Relaxed structures: BaSrBiAt

Films of BaSrBiAt with (11-20) faces were cut to different thicknesses. Each has the bulk's composition, and bare surfaces. The in-plane lattice was held at the bulk's, and all atoms relaxed.

The (11-20) surface of BaSrBiAt (R3m), 5.0 Å film, relaxed in HSE06:
8
Lattice="8.7739 0.0235 0 -2.938 8.2535 0 0 0 15.4918" pbc="T T F"
Bi 1.192 1.81 6.417
At 3.97 6.277 6.416
Ba 7.302 3.957 6.662
Sr 0.875 8.203 7.088
Sr 2.344 4.077 8.403
Ba 5.833 8.084 8.83
At 5.439 2.15 9.076
Bi -0.277 5.937 9.075

The (11-20) surface of BaSrBiAt (R3m), 5.0 Å film, relaxed in PBEsol:
8
Lattice="8.5682 -0.0055 0 -2.8962 8.1358 0 0 0 15.4918" pbc="T T F"
Bi 1.144 1.778 6.431
At 3.885 6.155 6.419
Ba 7.077 3.895 6.641
Sr 0.854 8.064 7.067
Sr 2.302 3.996 8.425
Ba 5.629 7.963 8.851
At 5.333 2.087 9.073
Bi -0.304 5.845 9.061

The (11-20) surface of BaSrBiAt (R3m), 5.0 Å film, relaxed in r2SCAN:
8
Lattice="8.7749 0.025 0 -2.937 8.2506 0 0 0 15.4918" pbc="T T F"
Bi 1.193 1.81 6.434
At 3.975 6.271 6.409
Ba 7.289 3.962 6.645
Sr 0.887 8.201 7.079
Sr 2.355 4.076 8.413
Ba 5.82 8.087 8.847
At 5.443 2.145 9.083
Bi -0.275 5.935 9.058

The (11-20) surface of BaSrBiAt (R3m), 7.5 Å film, relaxed in HSE06:
12
Lattice="8.7739 0.0235 0 -2.938 8.2535 0 0 0 17.9836" pbc="T T F"
Bi 1.336 1.939 6.384
Ba -1.301 3.89 6.464
At 3.74 6.27 6.598
Sr 0.828 8.146 6.846
At 5.54 2.09 8.992
Sr 2.332 3.904 8.992
Bi -0.374 5.952 8.992
Ba 5.763 8.259 8.992
Sr 0.828 8.146 11.138
At 3.74 6.27 11.386
Ba -1.301 3.89 11.52
Bi 1.336 1.939 11.6

The (11-20) surface of BaSrBiAt (R3m), 7.5 Å film, relaxed in PBEsol:
12
Lattice="8.5682 -0.0055 0 -2.8962 8.1358 0 0 0 17.9836" pbc="T T F"
Bi 1.263 1.918 6.404
Ba -1.367 3.887 6.486
At 3.701 6.079 6.642
Sr 0.812 8.032 6.846
At 5.415 2.038 8.992
Sr 2.288 3.827 8.992
Bi -0.362 5.875 8.992
Ba 5.585 8.113 8.992
Sr 0.812 8.032 11.138
At 3.701 6.079 11.342
Ba -1.367 3.887 11.498
Bi 1.263 1.918 11.58

The (11-20) surface of BaSrBiAt (R3m), 7.5 Å film, relaxed in r2SCAN:
12
Lattice="8.7749 0.025 0 -2.937 8.2506 0 0 0 17.9836" pbc="T T F"
Bi 1.321 1.944 6.387
Ba -1.336 3.914 6.458
At 3.778 6.231 6.603
Sr 0.837 8.152 6.833
At 5.535 2.08 8.992
Sr 2.337 3.901 8.992
Bi -0.354 5.963 8.992
Ba 5.764 8.256 8.992
Sr 0.837 8.152 11.151
At 3.778 6.231 11.381
Ba -1.336 3.914 11.526
Bi 1.321 1.944 11.596

The (11-20) surface of BaSrBiAt (R3m), 10.0 Å film, relaxed in HSE06:
16
Lattice="8.7739 0.0235 0 -2.938 8.2535 0 0 0 20.4755" pbc="T T F"
Bi 1.276 1.947 6.294
Ba -1.39 3.969 6.563
At 3.84 6.147 6.615
Sr 0.861 8.214 6.88
Sr 2.277 3.865 8.818
Ba 5.806 8.252 8.804
At 5.507 2.038 9.005
Bi -0.274 6.04 9
Bi 1.195 1.913 11.475
At 4.038 6.164 11.471
Ba 7.275 4.125 11.672
Sr 0.808 7.992 11.657
Sr 2.33 4.087 13.596
At 5.309 2.02 13.86
Ba -2.859 8.096 13.912
Bi -0.193 6.074 14.181

The (11-20) surface of BaSrBiAt (R3m), 10.0 Å film, relaxed in PBEsol:
16
Lattice="8.5682 -0.0055 0 -2.8962 8.1358 0 0 0 20.4755" pbc="T T F"
Bi 1.231 1.933 6.348
Ba 7.124 3.923 6.615
At 3.77 5.997 6.644
Sr 0.842 8.085 6.889
Ba 5.62 8.109 8.827
Sr 2.247 3.81 8.856
Bi -0.285 5.955 9.015
At 5.37 1.971 9.071
At 3.921 6.039 11.404
Bi 1.163 1.887 11.46
Ba 7.068 4.041 11.649
Sr 0.799 7.878 11.62
Sr 2.29 4.017 13.586
At 5.218 1.93 13.832
Ba 5.676 7.991 13.861
Bi -0.217 6.001 14.128

The (11-20) surface of BaSrBiAt (R3m), 10.0 Å film, relaxed in r2SCAN:
16
Lattice="8.7749 0.025 0 -2.937 8.2506 0 0 0 20.4755" pbc="T T F"
Bi 1.275 1.955 6.309
Ba 7.355 4.001 6.556
At 3.865 6.128 6.614
Sr 0.87 8.212 6.865
Sr 2.286 3.871 8.831
Ba 5.805 8.254 8.812
At 5.499 2.023 9.029
Bi -0.269 6.043 8.989
At 4.03 6.148 11.446
Bi 1.2 1.918 11.486
Sr 0.817 7.996 11.645
Ba 7.274 4.129 11.663
Sr 2.338 4.087 13.611
At 5.334 2.002 13.861
Ba 5.887 8.126 13.919
Bi -0.193 6.081 14.166
